Relaxed structures: P63/mmc Er(10-11) on R-3m CdCl2(0001)

4 cells of Er(10-11) on 7 of CdCl2(0001), with [11-2-3] along [10-10]; the film is strained by +2.3% and −3.2% in the plane and +0.3% along its normal. The learned potential PET-MAD placed the film on the substrate, for up to three pairs of terminations. DFT then relaxed up to 6 Å on each side of the interface, with the rest of the substrate held and the rest of the film rigid, and the same atoms of each slab alone.

The interface (Cd28Cl56Er40), relaxed in r2SCAN+rVV10:
124
Lattice="0 6.6513 0 -13.4405 -3.3256 0 0 0 48" pbc="T T F"
Cl -11.523 -2.219 6.783
Cl -9.603 1.107 6.783
Cl -5.763 1.107 6.783
Cl -1.923 1.107 6.783
Cl -7.683 4.432 6.783
Cl -3.843 4.432 6.783
Cl -0.003 4.432 6.783
Cd -11.522 -0.001 8.226
Cd -7.682 -0.001 8.226
Cd -3.842 -0.001 8.226
Cd -0.002 -0.001 8.226
Cd -9.602 3.325 8.226
Cd -5.762 3.325 8.226
Cd -1.922 3.325 8.226
Cl -9.603 -1.109 9.662
Cl -5.763 -1.109 9.662
Cl -11.523 2.217 9.662
Cl -7.683 2.217 9.662
Cl -3.843 2.217 9.662
Cl -0.003 2.217 9.662
Cl -1.923 5.542 9.662
Cl -11.52 0 12.624
Cl -7.68 0 12.624
Cl -3.84 0 12.624
Cl 0 0 12.624
Cl -9.6 3.326 12.624
Cl -5.76 3.326 12.624
Cl -1.92 3.326 12.624
Cd -9.6 -1.109 14.063
Cd -5.76 -1.109 14.063
Cd -11.52 2.217 14.063
Cd -7.68 2.217 14.063
Cd -3.84 2.217 14.063
Cd 0 2.217 14.063
Cd -1.92 5.543 14.063
Cl -11.52 -2.217 15.503
Cl -9.6 1.109 15.503
Cl -5.76 1.109 15.503
Cl -1.92 1.109 15.503
Cl -7.68 4.434 15.503
Cl -3.84 4.434 15.503
Cl 0 4.434 15.503
Cl -9.6 -1.109 18.416
Cl -5.76 -1.109 18.416
Cl -11.52 2.217 18.416
Cl -7.68 2.217 18.416
Cl -3.84 2.217 18.416
Cl 0 2.217 18.416
Cl -1.92 5.543 18.416
Cd -11.52 -2.217 19.855
Cd -9.6 1.109 19.855
Cd -5.76 1.109 19.855
Cd -1.92 1.109 19.855
Cd -7.68 4.434 19.855
Cd -3.84 4.434 19.855
Cd 0 4.434 19.855
Cl -11.52 0 21.295
Cl -7.68 0 21.295
Cl -3.84 0 21.295
Cl 0 0 21.295
Cl -9.6 3.326 21.295
Cl -5.76 3.326 21.295
Cl -1.92 3.326 21.295
Cd -8.833 3.09 23.893
Cl -3.505 4.704 24.1
Cl -10.62 -1.74 24.219
Cl -7.109 -1.694 24.289
Cl -0.142 3.282 24.29
Cd -1.213 5.474 24.742
Cl -10.651 1.573 24.853
Cl -7.168 1.588 25.102
Cl -3.873 1.241 25.274
Cd -5.261 3.421 25.296
Cd -1.362 1.44 25.466
Cd -12.271 3.453 25.704
Cd -9.008 -0.384 25.798
Cd -5.544 0.331 27.435
Cl -11.441 -1.519 27.737
Cl -1.423 2.722 27.753
Cl -8.018 4.531 27.753
Cl -4.747 3.662 27.862
Cl -9.119 1.05 28.115
Cl -12.417 1.847 28.101
Cl -2.313 5.991 28.065
Er -11.961 -2.857 29.938
Er -1.902 1.286 29.901
Er -8.572 3.045 29.864
Er -7.625 -0.364 29.973
Er -11.004 0.399 30.014
Er -5.234 2.16 30.003
Er -0.937 4.56 29.983
Er -4.292 5.434 30.004
Er -9.819 -1.732 32.416
Er -13.194 -0.92 32.437
Er -3.112 3.278 32.418
Er -6.473 4.081 32.435
Er -2.217 -0.157 32.817
Er -5.579 0.646 32.846
Er -8.941 1.515 32.781
Er -12.313 2.314 32.825
Er -7.767 -0.722 35.11
Er -11.128 0.109 35.11
Er -1.047 4.266 35.11
Er -4.407 5.098 35.11
Er -0.136 0.966 35.533
Er -3.496 1.797 35.533
Er -6.856 2.628 35.533
Er -10.216 3.46 35.533
Er -2.325 -0.464 37.945
Er -5.685 0.368 37.945
Er -9.046 1.199 37.945
Er -12.406 2.031 37.945
Er -11.489 -1.294 38.384
Er -1.409 2.863 38.384
Er -4.769 3.694 38.384
Er -8.129 4.525 38.384
Er -0.259 0.589 40.636
Er -3.619 1.42 40.636
Er -6.979 2.252 40.636
Er -10.34 3.083 40.636
Er -6.034 -1.091 41.026
Er -9.394 -0.259 41.026
Er -12.754 0.572 41.026
Er -2.674 4.729 41.026

The strained slab of P63/mmc Er(10-11) alone (Er40), relaxed in r2SCAN+rVV10:
40
Lattice="0 6.6513 0 -13.4405 -3.3256 0 0 0 25.6" pbc="T T F"
Er -11.978 -2.94 7.351
Er -1.898 1.216 7.351
Er -5.258 2.046 7.352
Er -8.618 2.88 7.35
Er -7.65 -0.364 7.674
Er -11.01 0.468 7.674
Er -0.929 4.624 7.673
Er -4.29 5.455 7.672
Er -9.853 -1.805 9.864
Er -13.214 -0.975 9.864
Er -3.133 3.183 9.863
Er -6.493 4.013 9.863
Er -2.238 -0.17 10.314
Er -5.597 0.66 10.315
Er -8.957 1.494 10.314
Er -12.318 2.325 10.314
Er -7.784 -0.77 12.593
Er -11.144 0.061 12.593
Er -1.063 4.218 12.593
Er -4.424 5.05 12.593
Er -0.152 0.918 13.016
Er -3.513 1.749 13.016
Er -6.873 2.58 13.016
Er -10.233 3.412 13.016
Er -2.342 -0.511 15.427
Er -5.702 0.32 15.427
Er -9.062 1.151 15.427
Er -12.422 1.983 15.427
Er -11.506 -1.342 15.866
Er -1.425 2.815 15.866
Er -4.785 3.646 15.866
Er -8.146 4.478 15.866
Er -0.276 0.541 18.119
Er -3.636 1.373 18.119
Er -6.996 2.204 18.119
Er -10.356 3.035 18.119
Er -6.05 -1.139 18.509
Er -9.41 -0.307 18.509
Er -12.77 0.524 18.509
Er -2.69 4.681 18.509
